Relaxed surfaces of CrAgS2 (R3m)

Miller indices refer to the conventional cell with roughly a = 3.5 Å, c = 20.7 Å. A slab's termination, or an adsorbate's site, needn't be the most stable one. Unless it was free, the lattice is the bulk crystal's, which may come from another functional.

A (10-14) slab (8 Ag, 8 Cr and 16 S atoms), relaxed in r2SCAN with the first 16 atoms held:
32
Lattice="3.5288 0 0 0 15.8462 0 0 0 23.5038" pbc="T T F"
Ag 0 5.24 9.821
Ag 0 13.163 9.821
S 0 7.814 10.653
S 0 15.737 10.653
Cr 1.764 1.575 10.831
Cr 1.764 9.498 10.831
S 0 3.17 11.062
S 0 11.093 11.062
Ag 1.764 6.811 12.442
Ag 1.764 14.735 12.442
S 1.764 1.463 13.274
S 1.764 9.386 13.274
Cr 0 3.146 13.452
Cr 0 11.069 13.452
S 1.764 4.742 13.683
S 1.764 12.665 13.683
S 1.764 6.324 7.804
S 1.764 14.247 7.804
Ag 1.764 3.922 8.002
Ag 1.764 11.845 8.002
S 1.764 1.547 8.329
Cr 0 7.86 8.32
S 1.764 9.47 8.329
Cr 0 15.783 8.32
Ag 0 0.615 15.947
S 0 3.055 15.879
Ag 0 8.538 15.947
S 0 10.978 15.879
Cr 1.764 4.735 15.981
Cr 1.764 12.658 15.981
S 0 6.195 16.434
S 0 14.118 16.434

A (11-20) slab (12 Ag, 12 Cr and 24 S atoms), relaxed in r2SCAN with the first 16 atoms held:
48
Lattice="6.112 0 0 -2.0373 13.5901 0 0 0 23.2219" pbc="T T F"
Cr 3.056 0.004 10.729
S 5.093 1.253 10.729
Ag 5.093 3.666 10.729
S 3.056 5.446 10.729
Cr -1.019 6.799 10.729
S 1.019 8.048 10.729
Ag 1.019 10.461 10.729
S -1.019 12.241 10.729
Cr 0 0.004 12.493
S 2.037 1.253 12.493
Ag 2.037 3.666 12.493
S 0 5.446 12.493
Cr 2.037 6.799 12.493
S 4.075 8.048 12.493
Ag 4.075 10.461 12.493
S 2.037 12.241 12.493
S 4.997 1.211 7.147
S 3.179 5.513 7.104
S 0.922 8.006 7.147
S -0.896 12.308 7.104
Cr 3.043 0.011 7.473
Cr 5.08 6.806 7.473
Ag 4.65 3.546 7.571
Ag 0.575 10.341 7.571
Ag 2.168 3.738 8.843
Ag 4.205 10.533 8.843
Cr 0.002 0.021 8.888
Cr 2.039 6.816 8.888
S 1.991 1.312 9.024
S 0.033 5.428 8.962
S 4.029 8.107 9.024
S 2.07 12.223 8.962
S 5.047 1.312 14.198
S 0.973 8.107 14.198
Cr 3.058 0.021 14.334
S 3.089 5.428 14.26
Cr -1.017 6.816 14.334
S -0.986 12.223 14.26
Ag 5.224 3.738 14.379
Ag 1.149 10.533 14.379
Cr 6.099 0.011 15.749
Ag 1.594 3.546 15.651
Cr 2.024 6.806 15.749
Ag 3.631 10.341 15.651
S 1.941 1.211 16.075
S 0.123 5.513 16.118
S 3.978 8.006 16.075
S 2.16 12.308 16.118

A (10-14) slab (16 Ag, 16 Cr and 32 S atoms), relaxed in r2SCAN with the first 28 atoms held:
64
Lattice="7.0575 0 0 0 15.8462 0 0 0 24.8836" pbc="T T F"
S 0 7.814 10.653
S 3.529 7.814 10.653
S 0 15.737 10.653
S 3.529 15.737 10.653
Cr 1.764 1.575 10.831
Cr 5.293 1.575 10.831
Cr 1.764 9.498 10.831
Cr 5.293 9.498 10.831
S 0 3.17 11.062
S 3.529 3.17 11.062
S 0 11.093 11.062
S 3.529 11.093 11.062
Ag 1.764 6.811 12.442
Ag 5.293 6.811 12.442
Ag 1.764 14.735 12.442
Ag 5.293 14.735 12.442
S 1.764 1.463 13.274
S 5.293 1.463 13.274
S 1.764 9.386 13.274
S 5.293 9.386 13.274
Cr 0 3.146 13.452
Cr 3.529 3.146 13.452
Cr 0 11.069 13.452
Cr 3.529 11.069 13.452
S 1.764 4.742 13.683
S 5.293 4.742 13.683
S 1.764 12.665 13.683
S 5.293 12.665 13.683
S 5.29 6.377 7.822
S 5.284 14.299 7.823
S 1.766 6.305 7.916
S 1.765 14.231 7.911
Ag 5.301 3.994 8.076
Ag 5.316 11.916 8.074
Cr 0.046 7.882 8.341
Cr 3.482 7.888 8.339
Cr 0.043 15.803 8.343
Cr 3.48 15.814 8.338
S 1.76 1.592 8.435
S 5.292 1.6 8.404
S 1.763 9.514 8.432
S 5.295 9.523 8.406
Ag 0.447 13.009 9.64
Ag 0.373 5.134 9.672
Ag 3.262 5.197 9.715
Ag 3.33 13.148 9.735
Ag 5.885 7.805 15.04
Ag 1.151 15.743 15.039
Ag 1.596 7.646 15.078
Ag 5.439 15.558 15.077
S 3.505 3.126 15.939
S 7.049 3.116 15.903
S 0.011 11.038 15.902
S 3.554 11.049 15.939
Cr 1.714 4.741 15.995
Cr 5.32 4.745 15.99
Cr 1.74 12.669 15.99
Cr 5.346 12.662 15.995
Ag 3.377 0.79 16.515
Ag 3.669 8.713 16.514
S 3.518 6.289 16.558
S 7.038 6.28 16.567
S 0.022 14.203 16.565
S 3.542 14.211 16.56

A (10-11) slab (8 Ag, 8 Cr and 16 S atoms), relaxed in r2SCAN with the first 16 atoms held:
32
Lattice="3.5288 0 0 0 13.742 0 0 0 25.0958" pbc="T T F"
S 0 6.292 10.222
S 1.764 13.163 10.222
Cr 0 0.91 11.029
Cr 1.764 7.781 11.029
Ag 1.764 4.683 11.494
Ag 0 11.554 11.494
S 1.764 2.296 11.851
S 0 9.167 11.851
S 1.764 6.745 13.244
S 0 13.616 13.244
Cr 1.764 1.363 14.051
Cr 0 8.234 14.051
Ag 0 5.136 14.516
Ag 1.764 12.007 14.516
S 0 2.749 14.874
S 1.764 9.62 14.874
S 1.764 5.837 7.184
S 0 12.708 7.184
Cr 1.764 0.273 8.083
Cr 0 7.144 8.083
Ag 0 4.168 8.254
Ag 1.764 11.039 8.254
S 0 1.792 8.781
S 1.764 8.663 8.781
S 1.764 0.338 16.355
S 0 7.208 16.355
Cr 0 1.939 17.024
Ag 1.764 5.356 16.974
Cr 1.764 8.81 17.024
Ag 0 12.227 16.974
S 1.764 3.151 17.941
S 0 10.022 17.941

A (10-17) slab (10 Ag, 10 Cr and 20 S atoms), relaxed in r2SCAN with the first 8 atoms held:
40
Lattice="3.5288 0 0 0 19.6996 0 0 0 23.3109" pbc="T T F"
S 1.764 6.027 11.416
S 0 15.876 11.416
Cr 0 4.427 11.618
Cr 1.764 14.277 11.618
Ag 1.764 0.054 11.778
Ag 0 9.904 11.778
S 1.764 2.757 11.894
S 0 12.607 11.894
S 1.764 1.586 7.203
S 0 11.436 7.203
S 0 8.253 7.485
S 1.764 18.102 7.485
Cr 0 0.047 7.563
Cr 1.764 9.896 7.563
Ag 0 6.002 8.24
Ag 1.764 15.852 8.24
S 0 3.865 9.295
S 1.764 13.715 9.295
Cr 1.764 2.271 9.495
Cr 0 12.121 9.495
Ag 1.764 7.82 9.728
Ag 0 17.67 9.728
S 0 0.605 9.819
S 1.764 10.455 9.819
S 0 8.238 13.494
S 1.764 18.088 13.494
Cr 1.764 6.677 13.737
Cr 0 16.527 13.737
S 0 4.991 13.971
S 1.764 14.841 13.971
Ag 0 2.671 14.77
Ag 1.764 12.521 14.77
Cr 0 8.855 15.715
Cr 1.764 18.705 15.715
S 0 0.55 15.854
S 1.764 10.399 15.854
Ag 1.764 4.686 15.993
Ag 0 14.536 15.993
S 1.764 7.249 16.142
S 0 17.099 16.142
